Relaxed crystal structures

SnPo (Fm-3m), relaxed in r2SCAN+rVV10:
{"group": "Fm-3m", "cell": {"a": 6.461}, "sites": [["Sn", "4a", 0, 0, 0], ["Po", "4b", 0.5, 0.5, 0.5]]}

PbSe (Fm-3m), relaxed in r2SCAN:
{"group": "Fm-3m", "cell": {"a": 6.178}, "sites": [["Pb", "4a", 0, 0, 0], ["Se", "4b", 0.5, 0.5, 0.5]]}
